Relaxed structures from a DFT study of these cases:
- N on O's site with added H near the interface of amorphous Al2O3 on bixbyite In2O3(001)
- N on O's site near the interface of amorphous Al2O3 on bixbyite In2O3(001)

They can include metastable forms and reference structures, such as a clean host or a free molecule. Learned potentials proposed many of the starting structures, and made any amorphous part.

A periodic cell (Al44HIn48NO137, charge +3, net moment 1 μB), relaxed in r2SCAN:
231
Lattice="10.1571 0 0 0 10.1571 0 0 0 26.5713" pbc="T T T"
O 6.722 4.122 0.047
O 2.14 4.542 0.157
O 3.92 9.345 0.305
In 2.656 7.722 0.95
In 0.201 4.954 0.976
In 0.236 9.794 1.043
In 7.979 2.716 1.152
In 2.769 2.764 1.158
In 5.322 5.4 1.151
In 7.642 7.717 1.153
In 5.282 0.499 1.275
O 9.354 1.231 2.061
O 1.234 6.409 2.1
O 6.357 9.08 2.118
O 4.277 3.974 2.173
O 4.022 6.747 2.288
O 9.112 8.643 2.445
O 1.745 9.141 2.393
O 3.689 1.308 2.53
O 8.846 4.158 2.463
O 6.785 6.289 2.476
O 6.55 1.721 2.575
O 1.436 3.612 2.588
In 7.878 0.118 3.301
In 2.707 5.214 3.269
In 5.55 7.72 3.624
In 0.523 7.752 3.62
In 4.964 2.66 3.727
In 10.047 2.694 3.658
In 2.693 0.148 3.97
In 7.838 5.227 4.011
O 4.053 8.72 4.689
O 8.799 1.278 4.832
O 1.398 1.722 4.838
O 6.487 3.676 4.783
O 1.774 6.352 4.832
O 9.146 6.822 4.772
O 6.848 9.181 4.818
O 3.706 4.138 4.861
O 9.255 4.044 5.239
O 6.375 6.442 5.209
O 1.288 9.119 5.19
O 4.14 1.337 5.26
In 2.729 7.769 6.139
In 5.31 9.969 6.135
In 0.192 0.509 6.196
In 2.746 2.72 6.197
In 7.809 2.702 6.173
In 5.271 4.902 6.184
In 0.195 5.624 6.177
In 7.813 7.79 6.178
O 1.335 4.106 7.141
O 6.384 1.365 7.156
O 4.155 6.442 7.158
O 9.236 9.15 7.179
O 3.727 9.188 7.427
O 6.844 4.141 7.529
O 8.796 6.389 7.543
O 1.73 1.334 7.64
O 9.136 1.76 7.6
O 4.059 3.696 7.64
O 1.397 6.865 7.623
O 6.491 8.764 7.596
In 7.809 0.183 8.393
In 2.738 5.302 8.397
In 0.46 2.852 8.616
In 5.607 2.726 8.704
In 4.965 7.761 8.668
In 10.019 7.836 8.734
In 2.818 0.126 8.94
In 7.799 5.28 9.053
O 3.978 1.75 9.829
O 6.484 6.836 9.834
O 6.814 1.323 9.913
O 9.124 3.72 9.878
O 1.725 4.207 9.932
O 1.419 8.89 9.85
O 3.678 6.426 9.972
O 8.794 9.256 9.972
O 4.236 9.152 10.156
O 6.351 4.088 10.28
O 9.257 6.497 10.312
O 0.911 1.656 10.448
H 0.26 2.097 11.026
In 5.245 0.509 11.206
In 2.717 2.782 11.217
In 7.74 2.767 11.274
In 0.161 4.975 11.285
In 5.28 5.641 11.259
In 7.794 7.809 11.279
In 2.825 7.97 11.303
In 0.213 9.944 11.364
O 4.164 3.996 12.199
O 6.35 9.155 12.201
O 3.248 0.893 12.34
O 9.162 1.412 12.358
O 1.274 6.599 12.372
N 2.224 9.859 12.445
O 6.31 1.821 12.601
O 8.752 4.161 12.638
O 6.819 6.402 12.616
O 1.363 3.72 12.683
O 4.061 6.872 12.685
O 9.244 8.733 12.71
In 7.716 0.128 13.402
In 2.721 5.334 13.377
In 9.993 2.803 13.918
In 5.008 2.891 13.876
In 0.323 7.532 14.018
In 5.503 7.768 13.953
In 7.816 5.31 14.169
In 2.413 0.015 14.525
O 3.719 4.242 14.806
O 6.944 9.014 14.875
O 8.786 6.951 15.006
O 4.127 9.051 15.04
O 6.703 3.599 15.096
O 8.593 1.144 15.189
O 5.683 1.328 15.183
O 0.99 1.546 15.158
O 2.005 6.385 15.247
O 5.992 6.109 15.25
O 0.822 9.071 15.302
O 9.332 4.202 15.351
Al 7.182 2.004 15.797
Al 7.916 8.136 15.993
Al 4.726 0.182 16.088
Al 9.988 0.256 16.12
O 3.235 1.129 16.314
Al 6.028 4.748 16.32
Al 3.086 4.863 16.337
O 1.577 3.924 16.486
Al 1.826 2.126 16.799
Al 10.148 4.749 16.802
Al 1.721 7.141 16.852
O 9.04 9.095 16.982
O 4.619 4.033 17.136
O 0.125 6.468 17.307
O 6.961 7.592 17.346
O 7.475 4.865 17.406
O 7.269 2.096 17.545
O 5.627 9.972 17.516
O 0.53 1.107 17.579
O 3.026 6.135 17.624
O 1.424 8.527 17.937
O 9.751 3.927 18.41
Al 7.441 6.304 18.414
Al 9.803 8.14 18.359
O 2.388 2.804 18.529
Al 7.989 3.449 18.48
Al 5.833 8.416 18.492
Al 4.119 3.203 18.621
Al 6.494 0.858 18.712
O 4.141 8.186 18.913
Al 0.694 0.721 19.32
Al 3.779 6.393 19.34
O 5.919 6.488 19.254
Al 2.54 8.747 19.283
O 4.964 1.796 19.369
O 8.736 6.968 19.443
Al 1.069 3.577 19.506
O 6.801 9.421 19.577
O 9.727 9.503 19.644
O 6.863 3.937 19.72
O 4.18 4.565 19.72
O 2.394 0.268 19.758
O 7.686 1.478 19.988
O 2.148 7.232 20.091
O 0.259 2.176 20.258
Al 5.873 5.283 20.63
O 1.797 4.707 20.653
Al 8.203 9.87 20.66
Al 3.913 0.989 20.768
Al 6.489 2.569 20.922
O 4.351 6.349 21.2
Al 8.468 6.811 21.257
Al 1.51 6.304 21.448
O 3.073 2.407 21.529
Al 3.6 4.194 21.502
O 5.551 1.195 21.709
Al 9.311 2.298 21.696
O 3.706 9.48 21.747
O 5.414 3.919 21.798
O 7.19 5.744 21.751
O 7.866 8.411 21.793
O 9.114 0.555 22.047
O 9.958 6.14 21.96
O 7.779 3.018 22.068
Al 3.967 7.732 22.197
O 0.208 3.384 22.65
O 2.325 7.296 22.729
Al 1.9 2.78 22.941
O 1.455 0.911 22.959
Al 6.843 4.212 23.095
O 2.82 4.445 23.083
Al 2.906 10.119 23.186
Al 6.976 8.331 23.349
Al 10.122 0.034 23.404
Al 9.889 4.971 23.4
Al 5.707 1.154 23.452
O 5.231 7.824 23.478
O 0.069 8.523 23.933
O 6.899 10.03 24
O 4.094 0.869 24.11
O 6.187 2.695 24.12
O 8.326 4.694 24.131
O 5.923 5.334 24.249
O 7.88 7.317 24.445
O 0.869 5.801 24.499
Al 1.723 7.588 24.477
O 2.538 9.218 24.603
O 1.769 2.971 24.71
O 9.491 1.027 24.794
Al 2.489 4.765 24.947
Al 4.924 6.665 24.865
O 3.195 6.654 25.245
Al 7.907 0.395 25.387
Al 7.438 5.685 25.368
Al 9.401 7.754 25.382
Al 0.514 2.155 25.596
O 4.315 4.373 25.596
Al 3.248 0.359 25.732
Al 5.556 2.998 25.727
O 6.039 6.804 26.296
O 0.891 7.994 26.275
O 8.582 9.165 26.304
O 6.884 1.367 26.413
O 1.624 1.045 26.539
O 4.285 1.867 26.457
O 9.685 3.212 26.543
O 8.811 6.319 26.529

A periodic cell (Al44HIn48NO137, charge +1, net moment 1 μB), relaxed in r2SCAN:
231
Lattice="10.1571 0 0 0 10.1571 0 0 0 26.5713" pbc="T T T"
O 6.507 4.035 0.109
O 1.974 4.529 0.256
O 3.889 9.479 0.335
In 2.689 7.774 0.923
In 0.091 4.974 1.048
In 0.225 9.838 1.034
In 7.891 2.701 1.097
In 7.608 7.762 1.111
In 5.303 0.58 1.228
In 2.714 2.793 1.208
In 5.352 5.436 1.226
O 9.335 1.249 2.08
O 1.207 6.441 2.12
O 6.323 9.104 2.113
O 4.212 4.038 2.21
O 4.015 6.795 2.31
O 9.083 8.666 2.442
O 1.728 9.178 2.396
O 3.672 1.346 2.533
O 8.759 4.141 2.465
O 6.802 6.342 2.499
O 6.518 1.747 2.611
O 1.393 3.626 2.675
In 7.845 0.13 3.29
In 2.667 5.249 3.28
In 0.492 7.777 3.615
In 5.532 7.761 3.629
In 4.926 2.686 3.735
In 9.991 2.681 3.664
In 2.671 0.163 3.967
In 7.804 5.233 4.028
O 4.022 8.733 4.716
O 6.453 3.687 4.804
O 1.744 6.365 4.85
O 9.12 6.826 4.777
O 6.816 9.196 4.827
O 8.755 1.274 4.853
O 1.358 1.711 4.855
O 3.671 4.151 4.891
O 9.216 4.042 5.247
O 6.334 6.449 5.216
O 1.262 9.121 5.202
O 4.108 1.344 5.268
In 5.268 9.971 6.15
In 0.158 0.502 6.211
In 2.709 2.717 6.204
In 7.778 2.7 6.195
In 5.238 4.904 6.208
In 0.169 5.612 6.177
In 2.697 7.772 6.162
In 7.772 7.788 6.179
O 6.344 1.366 7.168
O 1.293 4.084 7.157
O 4.119 6.439 7.176
O 9.188 9.141 7.175
O 6.807 4.129 7.54
O 8.751 6.371 7.534
O 3.694 9.192 7.466
O 9.113 1.746 7.625
O 1.36 6.838 7.623
O 6.441 8.757 7.602
O 1.71 1.321 7.654
O 4.029 3.671 7.665
In 7.754 0.176 8.399
In 2.7 5.271 8.408
In 5.569 2.708 8.747
In 0.468 2.809 8.666
In 4.911 7.779 8.705
In 9.968 7.805 8.72
In 2.776 0.124 8.99
In 7.776 5.259 9.063
O 6.439 6.823 9.824
O 1.359 8.875 9.786
O 6.759 1.292 9.932
O 3.939 1.718 9.905
O 9.112 3.686 9.869
O 8.716 9.206 9.947
O 1.72 4.156 9.955
O 3.641 6.41 9.95
O 6.354 4.07 10.279
O 9.223 6.464 10.309
O 4.152 9.155 10.251
O 0.983 1.581 10.512
H 0.341 1.995 11.127
In 5.191 0.533 11.33
In 7.749 2.735 11.277
In 2.752 2.765 11.333
In 0.138 4.918 11.297
In 5.266 5.63 11.27
In 7.732 7.779 11.289
In 2.729 7.853 11.274
In 0.093 9.87 11.32
O 4.178 4.066 12.179
O 6.301 9.137 12.227
O 9.188 1.373 12.328
O 1.23 6.473 12.354
O 6.424 1.815 12.642
O 8.753 4.12 12.633
O 6.813 6.363 12.604
N 1.781 9.317 12.565
O 1.352 3.665 12.71
O 4.051 6.874 12.67
O 9.114 8.705 12.71
O 3.631 1.328 12.801
In 7.674 0.13 13.439
In 2.744 5.299 13.376
In 4.922 2.736 13.88
In 9.993 2.74 13.928
In 0.375 7.628 13.914
In 5.508 7.747 13.95
In 7.836 5.287 14.158
In 2.564 0.083 14.32
O 3.759 4.219 14.8
O 8.866 6.941 14.928
O 6.977 8.958 14.888
O 4.156 9.028 15.019
O 1.047 1.435 15.093
O 6.698 3.567 15.092
O 8.668 1.128 15.181
O 5.792 1.229 15.202
O 6.055 6.121 15.245
O 2.087 6.306 15.223
O 9.327 4.163 15.334
O 1.075 8.914 15.421
Al 7.241 1.995 15.789
Al 7.981 8.081 15.976
Al 4.776 0.124 16.102
Al 10.119 0.184 16.095
O 3.329 1.154 16.245
Al 6.031 4.74 16.285
Al 3.047 4.904 16.286
O 1.58 3.874 16.42
Al 1.904 2.094 16.734
Al 0.032 4.771 16.733
Al 1.692 7.282 16.7
O 9.129 9.065 16.931
O 4.62 4.073 17.107
O 0.123 6.502 17.208
O 7.472 4.867 17.395
O 7.045 7.586 17.363
O 0.622 1.075 17.534
O 7.3 2.053 17.548
O 2.87 6.118 17.618
O 5.579 9.887 17.588
O 1.472 8.51 18.012
O 9.761 3.929 18.323
Al 8.002 3.452 18.427
Al 7.591 6.311 18.413
Al 9.872 8.134 18.37
O 2.45 2.775 18.459
Al 4.172 3.194 18.564
Al 5.853 8.287 18.589
Al 6.514 0.805 18.719
O 4.139 7.991 18.975
Al 0.759 0.705 19.277
O 5.012 1.804 19.369
Al 1.098 3.586 19.36
Al 3.372 6.222 19.395
O 6.206 6.589 19.404
O 8.905 6.95 19.448
Al 2.6 8.718 19.356
O 4.29 4.564 19.65
O 6.823 9.4 19.603
O 9.749 9.53 19.611
O 6.926 3.909 19.716
O 2.462 0.271 19.758
O 7.724 1.449 20.02
O 0.31 2.191 20.172
O 1.888 4.871 20.259
O 2.099 7.316 20.282
Al 5.949 5.313 20.602
Al 8.242 9.832 20.66
Al 3.944 1.013 20.768
Al 6.502 2.566 20.913
O 4.293 6.266 21.208
Al 8.578 6.782 21.257
Al 3.699 4.243 21.42
O 3.112 2.479 21.503
Al 9.284 2.271 21.572
Al 1.669 6.167 21.634
O 5.552 1.221 21.724
O 7.318 5.675 21.733
O 5.456 3.943 21.786
O 7.911 8.371 21.795
O 3.75 9.497 21.76
O 9.178 0.539 22.012
O 10.062 6.115 21.999
O 7.775 2.951 22.095
Al 4.004 7.723 22.191
O 0.168 3.391 22.508
O 2.515 4.68 22.702
Al 1.848 2.859 22.816
O 2.409 7.358 22.849
O 1.504 0.976 22.933
Al 6.951 4.236 23.079
Al 2.946 10.155 23.191
Al 6.958 8.294 23.337
Al 0.019 0.078 23.39
Al 9.967 4.957 23.401
Al 5.747 1.187 23.469
O 5.233 7.742 23.483
O 0.125 8.573 23.94
O 6.916 10.023 23.972
O 4.123 0.925 24.11
O 6.183 2.73 24.154
O 8.444 4.666 24.165
O 6.134 5.391 24.16
O 7.964 7.371 24.427
Al 1.768 7.711 24.526
O 1.688 3.15 24.598
O 0.865 5.88 24.558
O 2.509 9.356 24.648
O 9.51 1.059 24.771
Al 4.848 6.37 24.877
Al 2.348 4.876 25.136
O 4.131 4.596 25.318
Al 7.502 5.791 25.254
Al 7.942 0.359 25.361
O 3.15 6.818 25.431
Al 9.465 7.77 25.377
Al 0.488 2.255 25.559
Al 5.292 3.278 25.564
Al 3.248 0.478 25.735
O 6.038 6.747 26.276
O 0.892 8.079 26.314
O 8.627 9.151 26.289
O 4.243 2.014 26.421
O 1.612 1.175 26.517
O 6.966 1.178 26.51
O 9.611 3.23 26.545
O 8.806 6.341 26.532

A periodic cell (Al44HIn48NO137, charge +2, net moment 2 μB), relaxed in r2SCAN:
231
Lattice="10.1571 0 0 0 10.1571 0 0 0 26.5713" pbc="T T T"
O 6.707 4.114 0.049
O 2.126 4.536 0.152
O 3.907 9.346 0.309
In 2.643 7.718 0.95
In 0.188 4.947 0.979
In 0.224 9.792 1.045
In 5.309 5.395 1.148
In 7.965 2.707 1.152
In 2.757 2.761 1.162
In 7.63 7.712 1.153
In 5.272 0.496 1.278
O 9.34 1.224 2.066
O 1.221 6.403 2.101
O 6.343 9.072 2.118
O 4.264 3.971 2.18
O 4.008 6.741 2.286
O 9.099 8.637 2.448
O 1.73 9.134 2.398
O 3.674 1.3 2.534
O 8.831 4.149 2.464
O 6.772 6.282 2.474
O 6.536 1.714 2.578
O 1.421 3.605 2.592
In 7.862 0.109 3.311
In 2.695 5.206 3.279
In 0.506 7.741 3.63
In 5.533 7.711 3.63
In 4.949 2.651 3.738
In 10.032 2.682 3.666
In 2.677 0.135 3.98
In 7.817 5.212 4.016
O 4.032 8.703 4.702
O 8.782 1.267 4.841
O 1.38 1.705 4.843
O 6.474 3.661 4.791
O 1.758 6.339 4.833
O 9.127 6.805 4.771
O 6.823 9.168 4.819
O 3.691 4.122 4.872
O 9.238 4.027 5.238
O 6.351 6.424 5.205
O 1.273 9.105 5.2
O 4.121 1.32 5.262
In 0.174 0.493 6.216
In 2.728 2.7 6.212
In 7.798 2.69 6.198
In 5.256 4.886 6.207
In 0.179 5.596 6.184
In 2.711 7.752 6.163
In 7.784 7.771 6.183
In 5.283 9.953 6.152
O 6.359 1.355 7.158
O 1.312 4.072 7.153
O 4.136 6.426 7.169
O 9.198 9.132 7.168
O 6.826 4.122 7.535
O 8.764 6.362 7.53
O 3.703 9.181 7.458
O 1.723 1.313 7.647
O 9.131 1.739 7.622
O 1.37 6.827 7.614
O 6.453 8.745 7.597
O 4.048 3.662 7.654
In 7.764 0.17 8.399
In 2.717 5.265 8.41
In 5.586 2.704 8.748
In 0.479 2.807 8.671
In 4.92 7.774 8.708
In 9.982 7.801 8.72
In 2.79 0.121 8.988
In 7.785 5.26 9.067
O 6.452 6.827 9.826
O 1.37 8.875 9.78
O 6.773 1.296 9.925
O 3.947 1.725 9.903
O 9.125 3.692 9.871
O 3.652 6.413 9.949
O 8.729 9.206 9.943
O 1.729 4.16 9.954
O 4.163 9.16 10.246
O 6.361 4.076 10.278
O 9.232 6.468 10.306
O 0.991 1.588 10.51
H 0.346 1.993 11.129
In 5.199 0.543 11.325
In 7.763 2.747 11.277
In 2.756 2.775 11.333
In 0.15 4.929 11.302
In 5.28 5.642 11.276
In 7.742 7.785 11.292
In 2.736 7.862 11.273
In 0.102 9.874 11.317
O 4.179 4.084 12.183
O 6.31 9.15 12.22
O 9.204 1.388 12.327
O 1.239 6.489 12.354
O 6.431 1.83 12.627
O 8.767 4.137 12.647
O 6.823 6.376 12.613
N 1.79 9.335 12.561
O 1.369 3.684 12.724
O 4.058 6.893 12.672
O 9.123 8.713 12.713
O 3.634 1.355 12.806
In 7.686 0.151 13.425
In 2.749 5.321 13.384
In 4.933 2.778 13.854
In 9.996 2.77 13.938
In 0.388 7.642 13.921
In 5.501 7.779 13.948
In 7.855 5.315 14.173
In 2.546 0.126 14.314
O 3.827 4.306 14.82
O 6.972 8.991 14.872
O 8.885 6.961 14.958
O 4.146 9.085 15.023
O 1.05 1.479 15.118
O 6.708 3.604 15.071
O 8.668 1.155 15.176
O 5.787 1.29 15.183
O 2.06 6.341 15.224
O 6.075 6.171 15.261
O 9.349 4.186 15.373
O 1.071 8.955 15.417
Al 7.247 2.034 15.78
Al 7.966 8.109 15.957
Al 4.758 0.207 16.078
Al 10.111 0.217 16.102
O 3.319 1.218 16.292
Al 5.999 4.754 16.254
Al 3.077 4.969 16.297
O 1.618 3.937 16.462
Al 1.72 7.347 16.694
Al 1.884 2.143 16.77
Al 0.056 4.808 16.772
O 9.107 9.089 16.923
O 4.617 4.103 17.147
O 0.175 6.536 17.266
O 7.454 4.893 17.372
O 7.012 7.642 17.351
O 7.316 2.112 17.542
O 5.625 9.995 17.53
O 0.583 1.125 17.551
O 3.028 6.259 17.575
O 1.43 8.588 17.98
Al 9.831 8.134 18.338
Al 8.002 3.51 18.428
O 9.771 3.986 18.386
Al 7.441 6.322 18.387
O 2.401 2.821 18.528
Al 5.85 8.441 18.485
Al 4.126 3.233 18.593
Al 6.52 0.88 18.701
O 4.165 8.225 18.952
O 5.929 6.514 19.241
Al 0.711 0.726 19.287
Al 3.774 6.422 19.293
Al 2.557 8.769 19.301
O 4.992 1.843 19.375
O 8.749 6.962 19.429
Al 1.071 3.593 19.479
O 6.816 9.439 19.573
O 9.724 9.52 19.624
O 6.891 3.958 19.706
O 4.176 4.593 19.703
O 2.409 0.294 19.772
O 7.696 1.48 20.011
O 2.162 7.251 20.103
O 0.257 2.187 20.225
O 1.793 4.715 20.647
Al 5.87 5.299 20.606
Al 8.213 9.878 20.647
Al 3.913 1.014 20.756
Al 6.479 2.582 20.896
O 4.354 6.351 21.195
Al 8.467 6.814 21.234
Al 1.51 6.312 21.438
O 3.072 2.426 21.529
Al 3.594 4.222 21.484
Al 9.289 2.302 21.648
O 5.541 1.208 21.706
O 7.184 5.755 21.746
O 5.41 3.932 21.777
O 7.873 8.414 21.785
O 3.708 9.488 21.75
O 9.121 0.562 22.04
O 9.955 6.149 21.953
O 7.765 3.023 22.062
Al 3.962 7.738 22.178
O 0.192 3.384 22.625
O 2.323 7.301 22.73
Al 1.888 2.792 22.92
O 1.459 0.918 22.963
Al 6.834 4.222 23.074
O 2.81 4.458 23.076
Al 2.91 10.127 23.184
Al 6.973 8.331 23.332
Al 10.122 0.045 23.396
Al 5.706 1.161 23.442
Al 9.881 4.971 23.382
O 5.225 7.828 23.471
O 0.064 8.531 23.934
O 6.897 10.031 23.991
O 4.099 0.868 24.118
O 6.179 2.701 24.117
O 8.319 4.7 24.122
O 5.915 5.337 24.244
O 7.871 7.324 24.443
O 0.856 5.806 24.495
Al 1.718 7.594 24.468
O 2.532 9.224 24.602
O 1.75 2.981 24.695
O 9.486 1.026 24.794
Al 2.474 4.768 24.938
Al 4.915 6.67 24.855
O 3.186 6.658 25.248
Al 7.902 0.39 25.381
Al 7.43 5.692 25.355
Al 9.395 7.755 25.377
Al 0.505 2.157 25.589
O 4.3 4.374 25.592
Al 3.242 0.359 25.73
Al 5.541 3.002 25.719
O 6.028 6.802 26.292
O 0.882 7.998 26.276
O 8.574 9.162 26.305
O 6.878 1.356 26.412
O 1.617 1.05 26.537
O 4.277 1.87 26.462
O 9.674 3.206 26.544
O 8.801 6.318 26.525

A periodic cell (Al44HIn48NO137), relaxed in r2SCAN:
231
Lattice="10.1571 0 0 0 10.1571 0 0 0 26.5713" pbc="T T T"
O 6.515 4.029 0.108
O 1.965 4.524 0.225
O 3.884 9.465 0.332
In 2.677 7.76 0.917
In 0.092 4.965 1.036
In 0.218 9.828 1.038
In 7.888 2.693 1.103
In 7.603 7.75 1.114
In 5.292 0.571 1.234
In 2.711 2.797 1.196
In 5.338 5.427 1.213
O 9.327 1.241 2.078
O 1.2 6.434 2.114
O 6.316 9.096 2.11
O 4.205 4.031 2.207
O 4.006 6.787 2.301
O 9.076 8.658 2.441
O 1.722 9.168 2.392
O 3.66 1.343 2.527
O 8.755 4.138 2.461
O 6.789 6.331 2.493
O 6.508 1.74 2.61
O 1.383 3.625 2.659
In 7.837 0.123 3.296
In 2.659 5.243 3.283
In 0.486 7.768 3.618
In 5.522 7.754 3.631
In 4.916 2.681 3.739
In 9.985 2.68 3.666
In 2.662 0.159 3.968
In 7.795 5.228 4.029
O 4.009 8.726 4.709
O 8.747 1.274 4.848
O 1.351 1.71 4.848
O 6.444 3.683 4.801
O 1.734 6.361 4.845
O 9.108 6.82 4.771
O 6.802 9.189 4.823
O 3.662 4.146 4.887
O 9.208 4.039 5.241
O 6.322 6.443 5.21
O 1.252 9.118 5.193
O 4.098 1.339 5.263
In 0.151 0.499 6.215
In 2.7 2.714 6.213
In 7.769 2.699 6.202
In 5.228 4.902 6.217
In 0.157 5.609 6.186
In 2.683 7.769 6.169
In 7.759 7.783 6.186
In 5.255 9.967 6.159
O 6.335 1.365 7.163
O 1.284 4.08 7.154
O 4.105 6.439 7.175
O 9.175 9.136 7.16
O 6.8 4.13 7.538
O 8.736 6.367 7.526
O 3.674 9.196 7.458
O 1.704 1.315 7.641
O 9.108 1.744 7.618
O 1.343 6.832 7.616
O 6.423 8.753 7.599
O 4.023 3.672 7.662
In 7.746 0.173 8.405
In 2.688 5.275 8.428
In 0.465 2.798 8.676
In 4.883 7.783 8.72
In 9.955 7.806 8.733
In 5.559 2.709 8.758
In 2.752 0.117 9.004
In 7.767 5.262 9.074
O 6.419 6.822 9.816
O 1.347 8.869 9.768
O 6.746 1.293 9.927
O 3.924 1.721 9.896
O 9.102 3.683 9.858
O 1.715 4.134 9.947
O 8.713 9.211 9.932
O 3.623 6.424 9.959
O 4.138 9.16 10.242
O 6.346 4.072 10.279
O 9.202 6.458 10.3
O 0.976 1.565 10.498
H 0.328 1.949 11.129
In 5.168 0.538 11.334
In 2.741 2.749 11.347
In 7.753 2.736 11.28
In 0.133 4.9 11.3
In 5.251 5.633 11.283
In 7.696 7.795 11.276
In 2.708 7.877 11.331
In 0.115 9.842 11.363
O 4.167 4.063 12.174
O 6.239 9.136 12.235
O 9.198 1.387 12.317
O 1.234 6.376 12.326
O 6.428 1.819 12.63
O 8.757 4.116 12.637
O 6.816 6.357 12.598
O 1.357 3.613 12.728
O 4.057 6.862 12.687
O 8.989 8.737 12.678
N 1.666 9.165 12.652
O 3.658 1.351 12.811
In 7.649 0.136 13.432
In 2.727 5.288 13.391
In 0.435 7.769 13.799
In 9.996 2.717 13.938
In 4.937 2.752 13.876
In 5.509 7.753 13.95
In 2.558 0.047 14.233
In 7.902 5.333 14.153
O 3.829 4.269 14.812
O 8.96 6.994 14.89
O 6.982 8.96 14.892
O 4.165 9.058 15.015
O 1.085 1.42 15.103
O 6.737 3.577 15.079
O 8.698 1.133 15.175
O 5.828 1.241 15.185
O 9.368 4.178 15.342
O 6.128 6.151 15.253
O 2.146 6.3 15.256
O 1.131 8.899 15.526
Al 7.274 2.006 15.78
Al 8.022 8.086 15.948
Al 0.018 0.167 16.113
Al 4.782 0.162 16.083
O 3.378 1.214 16.277
Al 6.048 4.742 16.252
Al 3.078 4.965 16.288
O 1.629 3.896 16.441
Al 1.931 2.105 16.733
Al 0.08 4.794 16.734
Al 1.696 7.36 16.662
O 9.135 9.081 16.942
O 4.652 4.102 17.122
O 0.152 6.521 17.228
O 7.486 4.876 17.381
O 7.077 7.611 17.352
O 0.641 1.091 17.546
O 7.329 2.069 17.546
O 2.947 6.188 17.627
O 5.613 9.923 17.562
O 1.46 8.524 18.062
O 9.783 3.945 18.331
Al 8.02 3.478 18.412
Al 7.567 6.314 18.395
Al 9.866 8.124 18.363
O 2.456 2.779 18.488
Al 5.878 8.338 18.54
Al 4.173 3.21 18.555
Al 6.535 0.827 18.706
O 4.173 8.096 18.986
Al 0.756 0.693 19.277
O 6.133 6.562 19.335
O 5.025 1.826 19.379
Al 1.097 3.567 19.384
Al 3.573 6.328 19.351
O 8.869 6.948 19.449
Al 2.592 8.722 19.379
O 6.833 9.41 19.591
O 9.744 9.52 19.629
O 6.932 3.916 19.707
O 4.264 4.581 19.655
O 2.454 0.272 19.788
O 7.724 1.451 20.029
O 0.294 2.171 20.18
O 2.173 7.254 20.258
O 1.856 4.753 20.416
Al 5.943 5.308 20.596
Al 8.238 9.838 20.66
Al 3.945 1.013 20.767
Al 6.491 2.567 20.899
O 4.353 6.301 21.202
Al 8.571 6.788 21.253
Al 3.653 4.231 21.407
O 3.113 2.457 21.53
Al 9.275 2.271 21.575
Al 1.67 6.154 21.613
O 5.554 1.214 21.724
O 7.309 5.685 21.718
O 5.44 3.94 21.771
O 7.897 8.373 21.796
O 3.749 9.493 21.768
O 9.159 0.541 22.027
O 10.058 6.125 21.993
O 7.765 2.96 22.088
Al 4.007 7.725 22.196
O 0.165 3.385 22.53
Al 1.849 2.847 22.83
O 2.573 4.664 22.799
O 2.402 7.348 22.831
O 1.492 0.964 22.937
Al 6.931 4.234 23.069
Al 2.94 10.156 23.189
Al 6.95 8.294 23.339
Al 0.008 0.071 23.392
Al 9.952 4.96 23.391
Al 5.739 1.184 23.467
O 5.226 7.75 23.5
O 0.117 8.564 23.936
O 6.908 10.021 23.977
O 4.118 0.916 24.114
O 6.12 5.393 24.15
O 6.172 2.729 24.152
O 8.428 4.668 24.154
O 7.957 7.367 24.423
O 0.853 5.872 24.549
Al 1.761 7.697 24.512
O 1.695 3.112 24.611
O 2.504 9.344 24.641
O 9.503 1.046 24.78
Al 4.843 6.37 24.878
Al 2.359 4.854 25.088
Al 7.491 5.787 25.248
Al 7.934 0.35 25.367
O 4.145 4.596 25.367
O 3.143 6.811 25.41
Al 9.459 7.761 25.375
Al 0.483 2.238 25.565
Al 5.296 3.265 25.575
Al 3.241 0.464 25.734
O 6.037 6.743 26.272
O 0.885 8.07 26.308
O 8.619 9.14 26.29
O 4.24 2.001 26.422
O 1.606 1.157 26.523
O 6.956 1.174 26.511
O 9.603 3.218 26.541
O 8.8 6.333 26.526
